Relaxed structures: Fdd2 Ag2O3(010) on F-43m CdSe(110)

4 cells of Ag2O3(010) on 3 of CdSe(110), with [001] along [1-1-2]; the film is strained by +3.4% and +1.0% in the plane and −2.3% along its normal. The learned potential PET-MAD placed the film on the substrate, for up to three pairs of terminations. DFT then relaxed up to 6 Å on each side of the interface, with the rest of the substrate held and the rest of the film rigid, and the same atoms of each slab alone.

The interface (56 Ag, 33 Cd, 84 O and 33 Se atoms), relaxed in r2SCAN+rVV10:
206
Lattice="4.3211 6.1109 0 -8.6421 6.1109 0 0 0 57.6" pbc="T T F"
Se -2.155 1.693 6.69
Se -6.476 7.804 6.69
Se -2.155 7.804 6.69
Cd 0.005 0.479 7.422
Cd -4.316 6.59 7.422
Cd 0.005 6.59 7.422
Cd -2.156 3.071 8.915
Cd 2.165 3.071 8.915
Cd -2.156 9.182 8.915
Se -4.318 4.598 9.084
Se 0.003 4.598 9.084
Se -4.318 10.708 9.084
Cd 0.005 0.041 11.241
Se -2.156 1.574 11.152
Cd -4.316 6.152 11.241
Cd 0.005 6.152 11.241
Se -6.477 7.685 11.152
Se -2.156 7.685 11.152
Cd -2.16 3.055 13.347
Cd 2.16 3.055 13.347
Se -4.321 4.583 13.347
Se 0 4.583 13.347
Cd -2.16 9.166 13.347
Se -4.321 10.694 13.347
Cd 0 0 15.507
Se -2.161 1.528 15.507
Cd -4.321 6.111 15.507
Cd 0 6.111 15.507
Se -6.482 7.639 15.507
Se -2.161 7.639 15.507
Cd -2.16 3.055 17.668
Cd 2.16 3.055 17.668
Se -4.321 4.583 17.668
Se 0 4.583 17.668
Cd -2.16 9.166 17.668
Se -4.321 10.694 17.668
Cd 0 0 19.828
Se -2.16 1.528 19.828
Cd -4.321 6.111 19.828
Cd 0 6.111 19.828
Se -6.482 7.639 19.828
Se -2.161 7.639 19.828
Cd -2.16 3.055 21.989
Cd 2.16 3.055 21.989
Se -4.321 4.583 21.989
Se 0 4.583 21.989
Cd -2.16 9.166 21.989
Se -4.321 10.694 21.989
Cd -4.313 6.104 24.149
Cd -0.047 6.177 24.114
Se -6.484 7.585 24.089
Se 2.168 7.575 24.126
Se -2.185 7.713 24.152
Cd -4.313 12.128 24.291
Se 0.1 4.369 26.02
Cd -2.043 9.623 26
Cd -2.281 3.19 26.056
Cd -6.239 9.175 26.185
Se -4.195 4.905 26.47
Se -4.27 10.853 26.657
Se -1.19 7.597 27.713
Se -6.122 7.405 28.165
O -1.791 2.931 28.313
Cd -0.289 4.938 28.499
O 1.611 6.588 28.678
Cd -3.599 7.712 28.909
O -0.241 8.693 28.866
Se -2.691 1.978 29.358
Ag -5.144 10.847 29.406
Cd -5.928 4.704 29.604
O 1.303 4.056 29.783
O -4.027 5.764 29.999
O -3.336 9.598 30.046
Ag -7.091 8.234 30.262
O -1.071 5.341 30.555
Ag -0.821 7.579 30.933
O -6.651 6.424 30.976
Ag -2.844 4.516 31.186
Ag 0.714 5.093 31.479
O -4.646 3.603 31.603
Ag -4.786 6.794 31.609
Ag -1.417 1.42 31.783
O 2.704 5.376 31.77
O 0.529 2.595 31.937
O -2.83 7.236 31.982
Ag -2.891 9.342 32.104
O -2.303 3.313 32.905
O -0.075 6.411 32.98
O -5.497 8.041 33.05
O -3.403 11.152 33.089
Ag -4.233 3.024 33.497
Ag -7.452 7.703 33.524
Ag -5.33 10.757 33.538
Ag -2.075 6.205 33.573
O -1.886 9.062 33.956
O -0.697 1.382 34.077
O 1.433 4.42 34.088
O -3.967 5.952 34.125
Ag -1.135 3.229 34.655
Ag -6.573 4.776 34.735
Ag 1.021 6.249 34.696
Ag -4.403 7.784 34.736
O -1.479 5.189 35.185
O -6.88 6.717 35.185
O 0.682 8.245 35.185
O -4.72 9.772 35.185
O 0.141 2.896 36.258
O -5.26 4.424 36.258
O 2.302 5.952 36.258
O -3.1 7.479 36.258
Ag 0.456 0.902 36.707
Ag 2.617 3.958 36.707
Ag -2.785 5.485 36.707
Ag -0.624 8.541 36.707
O -2.37 3.645 37.298
O -0.209 6.701 37.298
O -5.611 8.228 37.298
O -3.45 11.284 37.298
Ag -0.505 3.864 37.897
Ag -5.906 5.392 37.897
Ag 1.656 6.92 37.897
Ag -3.746 8.447 37.897
O -0.694 1.193 38.34
O 1.467 4.249 38.34
O -3.934 5.776 38.34
O -1.774 8.832 38.34
O -1.232 5.016 39.408
O -6.634 6.544 39.408
O 0.928 8.071 39.408
O -4.473 9.599 39.408
Ag -3.206 4.63 39.853
Ag -8.607 6.157 39.853
Ag -1.045 7.685 39.853
Ag -6.447 9.213 39.853
O 0.332 2.878 40.458
O -5.069 4.406 40.458
O 2.493 5.933 40.458
O -2.909 7.461 40.458
Ag -2.245 1.667 41.041
Ag -0.084 4.722 41.041
Ag -5.485 6.25 41.041
Ag -3.325 9.305 41.041
O -2.559 3.662 41.489
O -0.398 6.717 41.489
O -5.8 8.245 41.489
O -3.639 11.3 41.489
O -0.939 1.369 42.562
O 1.221 4.424 42.562
O -4.18 5.952 42.562
O -2.019 9.007 42.562
Ag 1.536 2.43 43.011
Ag -3.865 3.958 43.011
Ag 3.697 5.485 43.011
Ag -1.704 7.013 43.011
O -1.289 5.173 43.602
O -6.691 6.701 43.602
O 0.871 8.228 43.602
O -4.53 9.756 43.602
Ag -1.585 2.337 44.201
Ag 0.575 5.392 44.201
Ag -4.826 6.92 44.201
Ag -2.665 9.975 44.201
O 0.387 2.721 44.643
O -5.015 4.249 44.643
O 2.547 5.776 44.643
O -2.854 7.304 44.643
O -2.313 3.488 45.712
O -0.152 6.544 45.712
O -5.554 8.071 45.712
O -3.393 11.127 45.712
Ag 1.118 1.592 46.173
Ag -4.283 3.12 46.173
Ag 3.279 4.647 46.173
Ag -2.123 6.175 46.173
O -0.75 1.395 46.756
O 1.41 4.45 46.756
O -3.991 5.978 46.756
O -1.831 9.034 46.756
Ag -1.168 3.229 47.355
Ag -6.569 4.756 47.355
Ag 0.992 6.284 47.355
Ag -4.409 7.812 47.355
O -1.496 5.198 47.828
O -6.897 6.725 47.828
O 0.665 8.253 47.828
O -4.737 9.781 47.828
O 0.17 2.954 48.836
O -5.231 4.482 48.836
O 2.33 6.009 48.836
O -3.071 7.537 48.836
Ag 0.452 1.005 49.392
Ag 2.613 4.061 49.392
Ag -2.789 5.589 49.392
Ag -0.628 8.644 49.392
O -2.305 3.794 50.156
O -0.144 6.849 50.156
O -5.546 8.377 50.156
O -3.385 11.433 50.156
Ag -0.387 4.166 50.433
Ag -5.788 5.694 50.433
Ag 1.774 7.221 50.433
Ag -3.627 8.749 50.433
O -0.688 1.44 50.928
O 1.472 4.495 50.928
O -3.929 6.023 50.928
O -1.769 9.078 50.928

The strained slab of Fdd2 Ag2O3(010) alone (56 Ag and 84 O atoms), relaxed in r2SCAN+rVV10:
140
Lattice="4.3211 6.1109 0 -8.6421 6.1109 0 0 0 34.56" pbc="T T F"
O -0.713 1.486 6.847
O 1.48 4.557 6.859
O -3.943 6.069 6.851
O -1.768 9.142 6.855
Ag -3.685 4.2 7.339
Ag 3.882 5.73 7.335
Ag -1.492 7.273 7.35
Ag 1.742 2.687 7.353
O -1.161 5.363 7.648
O 0.97 8.401 7.646
O -4.416 9.934 7.637
O -6.576 6.886 7.656
Ag -1.486 2.454 8.36
Ag 0.692 5.521 8.367
Ag -4.715 7.042 8.363
Ag -2.56 10.101 8.364
O 0.424 2.835 8.951
O -4.976 4.369 8.962
O 2.595 5.896 8.963
O -2.806 7.42 8.953
O -2.286 3.525 9.923
O -0.12 6.584 9.929
O -5.521 8.111 9.925
O -3.367 11.164 9.927
Ag 1.163 1.67 10.426
Ag -4.242 3.2 10.431
Ag 3.322 4.728 10.432
Ag -2.076 6.254 10.428
O -0.696 1.449 11.014
O 1.463 4.502 11.017
O -3.935 6.032 11.013
O -1.779 9.085 11.019
Ag -1.134 3.275 11.572
Ag -6.537 4.802 11.574
Ag 1.027 6.33 11.575
Ag -4.373 7.859 11.573
O -1.465 5.241 12.045
O -6.866 6.768 12.045
O 0.695 8.296 12.045
O -4.706 9.824 12.045
O 0.155 2.947 13.117
O -5.247 4.475 13.117
O 2.315 6.003 13.117
O -3.086 7.531 13.117
Ag 0.47 0.953 13.566
Ag 2.63 4.009 13.566
Ag -2.771 5.537 13.566
Ag -0.611 8.592 13.566
O -2.356 3.697 14.157
O -0.195 6.752 14.157
O -5.597 8.28 14.157
O -3.436 11.335 14.157
Ag -0.491 3.916 14.756
Ag -5.892 5.443 14.756
Ag 1.669 6.971 14.756
Ag -3.732 8.499 14.756
O -0.68 1.245 15.199
O 1.481 4.3 15.199
O -3.921 5.828 15.199
O -1.76 8.883 15.199
O -1.219 5.067 16.267
O -6.62 6.595 16.267
O 0.942 8.123 16.267
O -4.46 9.65 16.267
Ag 0.049 0.098 16.712
Ag 2.209 3.153 16.712
Ag -3.192 4.681 16.712
Ag -1.032 7.736 16.712
O 0.346 2.929 17.317
O -5.056 4.457 17.317
O 2.506 5.985 17.317
O -2.895 7.512 17.317
Ag -2.231 1.718 17.9
Ag -0.07 4.774 17.9
Ag -5.472 6.301 17.9
Ag -3.311 9.357 17.9
O -2.545 3.713 18.349
O -0.385 6.768 18.349
O -5.786 8.296 18.349
O -3.626 11.351 18.349
O -0.925 1.42 19.421
O 1.235 4.475 19.421
O -4.166 6.003 19.421
O -2.006 9.058 19.421
Ag 1.55 2.481 19.87
Ag -3.851 4.009 19.87
Ag 3.711 5.537 19.87
Ag -1.691 7.064 19.87
O -1.276 5.224 20.461
O -6.677 6.752 20.461
O 0.885 8.28 20.461
O -4.516 9.807 20.461
Ag -1.571 2.388 21.06
Ag 0.589 5.443 21.06
Ag -4.812 6.971 21.06
Ag -2.652 10.027 21.06
O 0.4 2.772 21.503
O -5.001 4.3 21.503
O 2.561 5.828 21.503
O -2.84 7.356 21.503
O -2.299 3.539 22.571
O -0.139 6.595 22.571
O -5.54 8.123 22.571
O -3.379 11.178 22.571
Ag 1.132 1.643 23.032
Ag -4.27 3.171 23.032
Ag 3.292 4.699 23.032
Ag -2.109 6.226 23.032
O -0.737 1.446 23.615
O 1.424 4.502 23.615
O -3.977 6.029 23.615
O -1.817 9.085 23.615
Ag -1.155 3.28 24.214
Ag -6.556 4.808 24.214
Ag 1.006 6.335 24.214
Ag -4.395 7.863 24.214
O -1.482 5.249 24.688
O -6.883 6.777 24.688
O 0.679 8.304 24.688
O -4.723 9.832 24.688
O 0.184 3.005 25.695
O -5.218 4.533 25.695
O 2.344 6.061 25.695
O -3.057 7.588 25.695
Ag 0.466 1.057 26.251
Ag 2.627 4.112 26.251
Ag -2.775 5.64 26.251
Ag -0.614 8.695 26.251
O -2.291 3.845 27.015
O -0.131 6.901 27.015
O -5.532 8.429 27.015
O -3.371 11.484 27.015
Ag -0.373 4.217 27.293
Ag -5.774 5.745 27.293
Ag 1.787 7.273 27.293
Ag -3.614 8.8 27.293
O -0.675 1.491 27.788
O 1.486 4.546 27.788
O -3.915 6.074 27.788
O -1.755 9.13 27.788
